Relaxed structures: HgGeF6

In HgGeF6, one F atom in 24 was replaced by O, S or Cl. All runs used one cell of 32 atoms, in which the atoms and the lattice relaxed.

HgGeF6 (R-3), relaxed in HSE06 (our DFT code):
{"group": "R-3", "cell": {"a": 5.341, "c": 14.221}, "sites": [["F", "18f", 0.0175, 0.2839, 0.5731], ["Ge", "3b", 0, 0, 0.5], ["Hg", "3a", 0, 0, 0]]}

HgGeF6 (R-3), relaxed in vdW-DF3-opt2 (Quantum ESPRESSO):
{"group": "R-3", "cell": {"a": 5.079, "c": 14.235}, "sites": [["F", "18f", 0.0268, 0.3891, 0.0929], ["Ge", "3b", 0, 0, 0.5], ["Hg", "3a", 0, 0, 0]]}

HgGeF6 (R-3), relaxed in r2SCAN+D3(BJ) (our DFT code):
{"group": "R-3", "cell": {"a": 5.058, "c": 14.196}, "sites": [["F", "18f", 0.0237, 0.3019, 0.4267], ["Ge", "3b", 0, 0, 0.5], ["Hg", "3a", 0, 0, 0]]}

HgGeF6 (R-3), relaxed in r2SCANh (our DFT code):
{"group": "R-3", "cell": {"a": 5.116, "c": 14.222}, "sites": [["F", "18f", 0.0118, 0.2921, 0.427], ["Ge", "3b", 0, 0, 0.5], ["Hg", "3a", 0, 0, 0]]}

O substituting for F in HgGeF6 (R-3), 1 in 24, spin-polarized, relaxed in HSE06 (our DFT code):
32
Lattice="-0.0456 6.2365 4.7573 5.2499 -3.0999 4.6847 5.3476 3.1042 -4.7888" pbc="T T T"
F 7.348 2.896 -1.426
F 4.56 4.954 -1.362
F 4.123 1.474 -1.296
Hg 5.333 0.023 -0.021
Hg 5.3 9.316 -0.029
F 8.751 -0.36 1.258
F 3.445 -0.345 1.272
F 0.594 1.808 1.298
F 5.947 1.866 1.268
F 9.029 3.19 1.302
F 3.78 3.291 1.263
F 6.063 4.401 1.266
F 6.467 7.85 1.296
F 3.334 6.428 1.391
Ge 2.645 -1.549 2.35
Ge 10.556 3.101 2.281
Ge 5.253 3.169 2.299
Ge 2.636 7.749 2.369
F 7.223 -0.267 3.279
F 4.437 1.922 3.314
F 4.126 -1.612 3.371
F 1.475 3.025 3.368
O 6.814 3.093 3.369
F 4.648 4.442 3.409
F 9.92 4.399 3.36
F 1.802 6.533 3.405
F 7.151 6.591 3.401
Hg 7.827 1.595 4.616
Hg 2.609 1.579 4.722
F 6.444 4.704 5.949
F 5.949 1.241 6.014
F 3.244 3.345 6.093

O substituting for F in HgGeF6 (R-3), 1 in 24, spin-polarized, relaxed in PBEsol (our DFT code):
32
Lattice="-0.0662 6.1106 4.7336 5.0292 -3.0259 4.6225 5.1988 3.0472 -4.7967" pbc="T T T"
Ge 5.153 6.065 -2.41
F 6.997 2.845 -1.464
F 4.53 4.748 -1.355
F 4.06 1.56 -1.271
Hg 5.132 9.128 -0.066
Hg 5.171 0.03 -0.041
F 8.375 -0.251 1.192
F 3.238 -0.25 1.212
F 5.837 1.889 1.189
F 3.556 3.205 1.175
F 5.797 4.447 1.248
F 6.173 7.573 1.246
F 0.669 1.781 1.267
F 8.595 3.012 1.281
F 3.365 6.308 1.376
Ge 5.042 3.134 2.242
Ge 2.544 -1.509 2.32
Ge 2.554 7.581 2.342
F 6.817 -0.283 3.194
F 4.281 1.797 3.205
F 4.049 -1.439 3.333
F 1.507 3.071 3.342
O 6.591 3.16 3.336
F 9.457 4.287 3.321
F 4.347 4.341 3.396
F 1.795 6.293 3.373
F 6.991 6.387 3.371
Hg 7.489 1.621 4.485
Hg 2.503 1.54 4.697
F 6.138 4.481 5.822
F 5.584 1.298 5.925
F 3.224 3.286 6.047

O substituting for F in HgGeF6 (R-3), 1 in 24, spin-polarized, relaxed in r2SCAN (our DFT code):
32
Lattice="-0.0679 6.0045 4.7336 4.9864 -3.001 4.6558 5.1128 2.9966 -4.8027" pbc="T T T"
Ge 5.073 5.96 -2.418
F 6.853 2.785 -1.454
F 4.477 4.638 -1.366
F 4.005 1.555 -1.305
Hg 5.108 0.017 -0.029
F 3.178 -0.209 1.239
F 8.231 -0.247 1.216
F 5.798 1.848 1.218
F 3.511 3.068 1.206
F 0.708 1.752 1.277
F 8.5 2.894 1.299
F 5.694 4.384 1.263
F 6.079 7.413 1.252
F 3.332 6.203 1.353
Ge 2.517 -1.482 2.333
Ge 4.977 3.068 2.262
Ge 2.502 7.442 2.333
F 6.709 -0.32 3.232
F 4.277 1.726 3.248
F 4.003 -1.382 3.35
F 1.486 3.052 3.345
F 9.3 4.183 3.331
O 6.518 3.13 3.359
F 4.242 4.257 3.391
F 1.791 6.146 3.366
F 6.914 6.242 3.364
Hg 7.419 1.538 4.529
Hg 10.02 5.978 4.576
Hg 2.484 1.503 4.721
F 6.047 4.34 5.876
F 5.518 1.276 5.962
F 3.228 3.241 6.061

O substituting for F in HgGeF6 (R-3), 1 in 24, spin-polarized, relaxed in r2SCAN+D3(BJ) (our DFT code):
32
Lattice="-0.0675 5.9416 4.7224 4.9492 -2.9678 4.6424 5.0676 2.9592 -4.7834" pbc="T T T"
Ge 5.033 5.891 -2.403
F 6.759 2.755 -1.441
F 4.463 4.559 -1.353
F 3.979 1.561 -1.302
Hg 5.065 0.011 -0.027
F 3.131 -0.169 1.235
F 8.14 -0.222 1.211
F 5.781 1.824 1.22
F 3.477 2.999 1.204
F 0.738 1.739 1.272
F 8.425 2.827 1.303
F 5.634 4.355 1.266
F 3.331 6.136 1.347
F 6.015 7.311 1.251
Ge 2.493 -1.454 2.325
Ge 4.939 3.028 2.262
Ge 2.479 7.356 2.329
F 6.625 -0.329 3.228
F 4.263 1.675 3.247
F 3.974 -1.326 3.344
F 1.487 3.05 3.341
F 9.196 4.131 3.329
O 6.472 3.119 3.363
F 4.177 4.203 3.387
F 1.795 6.048 3.361
F 6.873 6.153 3.359
Hg 7.365 1.513 4.516
Hg 9.932 5.92 4.565
Hg 2.472 1.49 4.715
F 5.459 1.289 5.944
F 5.987 4.26 5.863
F 3.232 3.224 6.043

O substituting for F in HgGeF6 (R-3), 1 in 24, spin-polarized, relaxed in r2SCANh (our DFT code):
32
Lattice="-0.0621 5.9996 4.7348 5.0095 -2.9998 4.6651 5.1162 2.9907 -4.7926" pbc="T T T"
Ge 5.076 5.958 -2.411
F 6.886 2.78 -1.441
F 4.461 4.651 -1.364
F 4.002 1.533 -1.31
Hg 5.114 0.015 -0.024
F 8.269 -0.262 1.231
F 5.799 1.83 1.238
F 3.538 3.064 1.227
F 3.205 -0.223 1.252
F 0.693 1.75 1.283
F 8.542 2.914 1.308
F 5.718 4.355 1.27
F 6.106 7.425 1.268
F 3.315 6.192 1.358
Ge 2.527 -1.484 2.338
Ge 4.998 3.056 2.276
Ge 2.507 7.438 2.338
F 6.756 -0.313 3.247
F 4.286 1.735 3.268
F 1.476 3.033 3.346
F 9.345 4.188 3.34
F 4.006 -1.408 3.353
O 6.536 3.101 3.366
F 4.279 4.256 3.393
F 1.787 6.158 3.371
F 6.914 6.243 3.372
Hg 7.455 1.523 4.558
Hg 10.055 5.971 4.599
Hg 2.492 1.505 4.721
F 6.08 4.362 5.901
F 5.568 1.268 5.977
F 3.223 3.233 6.067

S substituting for F in HgGeF6 (R-3), 1 in 24, spin-polarized, relaxed in HSE06 (our DFT code):
32
Lattice="-0.1264 6.3703 4.8178 5.2894 -3.1676 4.6593 5.457 3.1186 -4.871" pbc="T T T"
Ge 2.705 1.537 -2.39
F 7.515 2.894 -1.531
F 4.753 4.977 -1.519
F 4.079 1.506 -1.191
Hg 5.319 -0.009 -0.06
Hg 5.307 9.439 -0.018
F 6.012 4.385 1.061
F 3.472 -0.507 1.246
F 8.902 -0.442 1.24
F 0.56 1.906 1.177
F 3.727 3.28 1.227
F 9.165 3.288 1.243
F 5.88 1.851 1.267
F 6.462 7.973 1.295
F 3.317 6.575 1.547
Ge 5.241 3.236 2.232
Ge 7.943 7.855 2.309
Ge 0.009 3.144 2.375
F 7.256 -0.288 3.168
F 4.63 4.603 3.246
F 1.576 2.991 3.293
F 10.199 4.35 3.345
F 4.093 -1.757 3.377
F 4.48 2.068 3.369
S 7.244 3.471 3.435
F 1.651 6.731 3.44
F 7.075 6.741 3.432
Hg 7.95 1.53 4.579
Hg 2.589 1.577 4.715
F 6.468 4.824 5.893
F 6.008 1.25 6.028
F 3.044 3.327 6.205

S substituting for F in HgGeF6 (R-3), 1 in 24, spin-polarized, relaxed in PBEsol (our DFT code):
32
Lattice="-0.1219 6.2124 4.7909 5.1295 -3.0812 4.623 5.3 3.0384 -4.8394" pbc="T T T"
Hg 5.304 3.022 -4.797
F 7.146 2.818 -1.511
F 4.733 4.759 -1.483
F 4.019 1.603 -1.188
Hg 5.149 -0.014 -0.086
Hg 2.607 4.567 -0.084
Hg 7.783 4.576 -0.141
F 0.653 1.909 1.139
F 5.784 4.386 1.11
F 3.277 -0.364 1.211
F 8.571 -0.3 1.189
F 5.817 1.812 1.203
F 3.564 3.105 1.203
F 8.791 3.111 1.299
F 6.21 7.651 1.28
F 3.379 6.441 1.512
Ge 5.087 3.12 2.242
Ge 7.713 7.67 2.292
Ge 0.019 3.086 2.381
Ge 2.519 7.715 2.391
F 6.901 -0.296 3.113
F 4.359 1.847 3.311
F 1.617 3.055 3.279
F 4.359 4.421 3.299
F 4.037 -1.563 3.353
S 7.059 3.43 3.443
F 9.808 4.245 3.383
F 1.689 6.448 3.408
F 6.95 6.467 3.424
F 6.236 4.578 5.797
F 5.722 1.344 5.981
F 3.099 3.263 6.152

S substituting for F in HgGeF6 (R-3), 1 in 24, spin-polarized, relaxed in r2SCAN (our DFT code):
32
Lattice="-0.1643 6.1277 4.8226 5.0762 -3.0516 4.6228 5.2407 2.9577 -4.8689" pbc="T T T"
Hg 5.225 2.985 -4.801
Ge 7.716 1.411 -2.521
F 7.006 2.763 -1.56
F 4.732 4.676 -1.521
F 3.954 1.611 -1.23
Hg 7.665 4.481 -0.153
Hg 2.631 4.423 -0.083
F 0.712 1.935 1.149
F 5.661 4.273 1.119
F 3.192 -0.34 1.209
F 8.417 -0.318 1.158
F 5.778 1.727 1.196
F 3.514 2.934 1.222
F 8.741 3.022 1.254
F 6.065 7.482 1.289
F 3.292 6.325 1.547
Ge 5.023 2.99 2.248
Ge 0.05 3.094 2.38
F 6.767 -0.329 3.093
F 4.326 1.716 3.31
F 1.627 3.079 3.288
F 9.707 4.172 3.347
F 4.274 4.264 3.305
F 3.96 -1.493 3.36
F 6.809 6.351 3.44
S 6.983 3.325 3.451
F 1.64 6.33 3.459
Hg 4.878 6.069 4.697
F 6.077 4.449 5.849
F 5.679 1.386 5.995
F 3.019 3.223 6.211
Ge 7.484 4.535 7.028

S substituting for F in HgGeF6 (R-3), 1 in 24, spin-polarized, relaxed in r2SCAN+D3(BJ) (our DFT code):
32
Lattice="-0.1581 6.0503 4.8106 5.0348 -3.0074 4.6094 5.1885 2.9143 -4.8439" pbc="T T T"
Hg 5.181 2.971 -4.758
Ge 7.635 1.391 -2.507
F 6.884 2.719 -1.544
F 4.73 4.611 -1.505
F 3.915 1.641 -1.229
Hg 7.579 4.429 -0.15
Hg 2.637 4.321 -0.067
F 0.757 1.949 1.142
F 5.596 4.221 1.141
F 3.129 -0.29 1.208
F 8.308 -0.273 1.151
F 5.77 1.68 1.189
F 3.488 2.829 1.239
F 8.662 2.969 1.261
F 5.997 7.348 1.286
F 3.298 6.25 1.548
Ge 4.997 2.911 2.263
Ge 0.061 3.091 2.373
F 6.653 -0.33 3.084
F 4.308 1.622 3.309
F 1.635 3.108 3.282
F 4.217 4.168 3.322
F 3.923 -1.432 3.354
F 9.599 4.149 3.352
F 6.759 6.233 3.433
S 6.94 3.266 3.464
F 1.655 6.218 3.46
Hg 4.813 5.987 4.669
F 6.01 4.362 5.832
F 5.615 1.436 5.974
F 3.034 3.197 6.183
Ge 7.412 4.485 7.005

S substituting for F in HgGeF6 (R-3), 1 in 24, spin-polarized, relaxed in r2SCANh (our DFT code):
32
Lattice="-0.166 6.1404 4.8098 5.0821 -3.069 4.6235 5.2442 2.972 -4.8685" pbc="T T T"
Hg 5.221 2.978 -4.809
Ge 7.725 1.413 -2.516
F 7.045 2.773 -1.559
F 4.707 4.696 -1.528
F 3.956 1.584 -1.232
Hg 7.683 4.488 -0.153
Hg 5.058 -0.055 -0.109
Hg 2.616 4.46 -0.101
F 5.675 4.281 1.1
F 3.218 -0.375 1.216
F 8.441 -0.351 1.165
F 5.755 1.747 1.2
F 0.69 1.905 1.155
F 3.517 2.984 1.211
F 8.764 3.032 1.24
F 6.079 7.523 1.286
F 3.267 6.335 1.536
Ge 5.017 3.025 2.232
Ge 0.049 3.078 2.37
F 6.806 -0.332 3.101
F 4.319 1.769 3.303
F 1.614 3.042 3.28
F 9.734 4.166 3.325
F 4.29 4.306 3.281
F 3.961 -1.533 3.36
S 6.98 3.344 3.431
F 1.624 6.365 3.448
F 6.801 6.387 3.432
F 6.088 4.476 5.853
F 5.708 1.336 5.986
F 2.995 3.215 6.208
Ge 7.492 4.534 7.022

Cl substituting for F in HgGeF6 (R-3), 1 in 24, relaxed in HSE06 (our DFT code):
32
Lattice="-0.0357 6.2765 4.8022 5.4278 -3.1165 4.7339 5.4459 3.0853 -4.7751" pbc="T T T"
Ge 2.727 1.522 -2.335
F 7.577 2.862 -1.354
F 4.674 4.929 -1.447
F 4.17 1.405 -1.24
Hg 8.128 4.617 0.044
Hg 5.407 9.316 0.059
F 6.002 4.36 1.107
F 3.577 -0.434 1.335
F 0.681 1.811 1.265
F 5.935 1.83 1.332
F 3.747 3.189 1.289
F 9.481 3.261 1.261
F 9.033 -0.391 1.365
F 6.649 7.905 1.401
F 3.341 6.483 1.467
Ge 5.253 3.202 2.266
Ge 0.069 3.093 2.38
Ge 8.116 7.768 2.432
F 4.635 4.565 3.264
F 4.174 -1.747 3.432
F 7.508 -0.266 3.406
F 1.546 2.913 3.422
Cl 7.246 3.441 3.43
F 4.59 2.044 3.455
F 10.322 4.346 3.453
F 1.807 6.601 3.489
F 7.242 6.613 3.506
Hg 8.143 1.569 4.691
Hg 5.379 6.21 4.803
F 6.652 4.85 6.138
F 6.331 1.23 6.159
F 3.247 3.305 6.193

Cl substituting for F in HgGeF6 (R-3), 1 in 24, relaxed in PBEsol (our DFT code):
32
Lattice="-0.0067 6.1048 4.7863 5.287 -3.0122 4.7273 5.307 3.0159 -4.7468" pbc="T T T"
Hg 5.3 2.998 -4.716
Ge 7.946 1.507 -2.353
Ge 2.656 1.491 -2.328
F 4.653 4.708 -1.416
F 7.247 2.833 -1.332
F 4.124 1.488 -1.237
Hg 7.92 4.513 0.098
F 5.795 4.35 1.15
F 3.41 -0.273 1.314
F 0.815 1.768 1.261
F 5.896 1.791 1.294
F 3.606 3.012 1.279
F 9.208 3.086 1.275
F 8.719 -0.24 1.351
F 3.403 6.328 1.443
F 6.45 7.612 1.4
Ge 5.117 3.092 2.279
Ge 0.103 3.012 2.381
F 4.397 4.398 3.314
F 4.13 -1.537 3.428
F 7.192 -0.237 3.413
F 4.515 1.852 3.435
F 1.594 2.95 3.44
Cl 7.093 3.416 3.438
F 9.972 4.262 3.482
F 1.864 6.319 3.494
F 7.166 6.376 3.521
Hg 7.975 1.551 4.688
Hg 5.264 6.031 4.768
F 6.128 1.322 6.148
F 6.436 4.624 6.131
F 3.33 3.253 6.165

Cl substituting for F in HgGeF6 (R-3), 1 in 24, relaxed in r2SCAN (our DFT code):
32
Lattice="0.081 5.9671 4.7688 5.2612 -2.9335 4.7933 5.2365 3.0128 -4.715" pbc="T T T"
Hg 5.227 3.041 -4.678
Ge 2.618 1.497 -2.313
F 4.655 4.653 -1.409
F 4.087 1.516 -1.251
F 7.147 2.891 -1.281
Hg 2.759 4.467 -0.007
Hg 7.848 4.492 0.218
F 5.685 4.246 1.168
F 3.382 -0.187 1.343
F 0.92 1.744 1.286
F 5.885 1.712 1.339
F 3.578 2.846 1.334
F 9.225 3.084 1.347
F 8.609 -0.138 1.439
F 3.473 6.231 1.42
F 6.482 7.514 1.441
Ge 5.072 2.978 2.317
Ge 2.64 -1.42 2.422
Ge 0.176 2.973 2.381
F 4.319 4.277 3.326
F 4.114 -1.418 3.457
F 7.114 -0.183 3.506
F 4.516 1.755 3.491
F 1.616 2.933 3.477
Cl 7.032 3.382 3.461
F 1.966 6.175 3.49
F 9.903 4.274 3.551
F 7.22 6.318 3.556
Hg 5.303 5.862 4.737
F 6.169 1.366 6.232
F 3.446 3.225 6.18
F 6.469 4.534 6.218

Cl substituting for F in HgGeF6 (R-3), 1 in 24, relaxed in vdW-DF3-opt2 (Quantum ESPRESSO):
32
Lattice="0.058 5.9297 4.7941 5.2027 -2.9062 4.7803 5.2012 2.9722 -4.7376" pbc="T T T"
Ge 2.586 1.479 -2.328
F 4.666 4.559 -1.394
F 7.013 2.848 -1.313
F 4.07 1.576 -1.249
Hg 2.724 4.402 0.008
Hg 10.385 0.095 0.083
Hg 7.786 4.464 0.164
F 5.644 4.273 1.206
F 3.29 -0.129 1.31
F 0.94 1.749 1.275
F 5.921 1.714 1.312
F 3.552 2.779 1.323
F 9.058 2.973 1.338
F 8.471 -0.084 1.401
F 3.49 6.198 1.435
F 6.375 7.368 1.43
Ge 5.056 2.943 2.33
Ge 2.61 -1.405 2.409
Ge 0.144 2.958 2.388
F 4.104 -1.327 3.445
F 4.239 4.209 3.368
F 6.955 -0.195 3.48
F 4.514 1.659 3.473
F 1.626 2.998 3.463
Cl 6.993 3.369 3.495
F 9.741 4.233 3.545
F 1.963 6.075 3.513
F 7.192 6.217 3.572
Hg 5.225 5.844 4.747
F 6 1.417 6.195
F 3.459 3.217 6.187
F 6.339 4.433 6.207

Cl substituting for F in HgGeF6 (R-3), 1 in 24, relaxed in r2SCAN+D3(BJ) (our DFT code):
32
Lattice="0.1405 5.873 4.7366 5.215 -2.8756 4.8138 5.184 3.0201 -4.686" pbc="T T T"
Ge 2.592 1.515 -2.289
F 4.648 4.616 -1.394
F 7.06 2.927 -1.26
F 4.065 1.557 -1.233
Hg 2.785 4.42 0.016
Hg 10.388 0.183 0.172
Hg 7.782 4.498 0.255
F 5.622 4.205 1.174
F 3.351 -0.139 1.336
F 0.969 1.721 1.283
F 5.881 1.679 1.348
F 3.552 2.762 1.342
F 9.156 3.074 1.375
F 3.537 6.179 1.401
F 6.489 7.421 1.44
F 8.509 -0.044 1.489
Ge 5.038 2.92 2.326
Ge 2.639 -1.376 2.424
Ge 0.198 2.941 2.364
F 4.254 4.211 3.324
F 4.109 -1.338 3.461
F 4.502 1.694 3.501
F 1.626 2.939 3.471
Cl 6.973 3.374 3.476
F 2.032 6.078 3.475
F 7.02 -0.128 3.556
F 9.796 4.295 3.574
F 7.261 6.265 3.563
Hg 5.326 5.765 4.69
F 6.122 1.403 6.234
F 3.532 3.186 6.154
F 6.462 4.479 6.233

Cl substituting for F in HgGeF6 (R-3), 1 in 24, relaxed in r2SCANh (our DFT code):
32
Lattice="0.0511 5.9948 4.7643 5.2625 -2.9598 4.7715 5.2415 3.0065 -4.7185" pbc="T T T"
Hg 5.234 3.022 -4.689
Ge 2.626 1.486 -2.315
F 4.629 4.67 -1.417
F 4.089 1.482 -1.258
F 7.175 2.871 -1.294
Hg 2.731 4.486 -0.021
Hg 7.844 4.483 0.195
F 5.689 4.246 1.152
F 3.396 -0.222 1.341
F 0.876 1.746 1.28
F 5.854 1.721 1.333
F 3.573 2.882 1.321
F 9.216 3.085 1.328
F 8.633 -0.195 1.416
F 3.426 6.24 1.418
F 6.462 7.543 1.429
Ge 5.061 2.998 2.3
Ge 2.636 -1.439 2.415
Ge 0.157 2.977 2.376
F 4.331 4.302 3.304
F 4.104 -1.463 3.446
Cl 7.021 3.381 3.441
F 7.147 -0.214 3.479
F 4.495 1.791 3.475
F 1.595 2.914 3.46
F 9.917 4.252 3.522
F 1.928 6.21 3.48
F 7.173 6.338 3.538
Hg 5.278 5.884 4.739
F 6.165 1.33 6.207
F 3.388 3.228 6.173
F 6.454 4.551 6.195
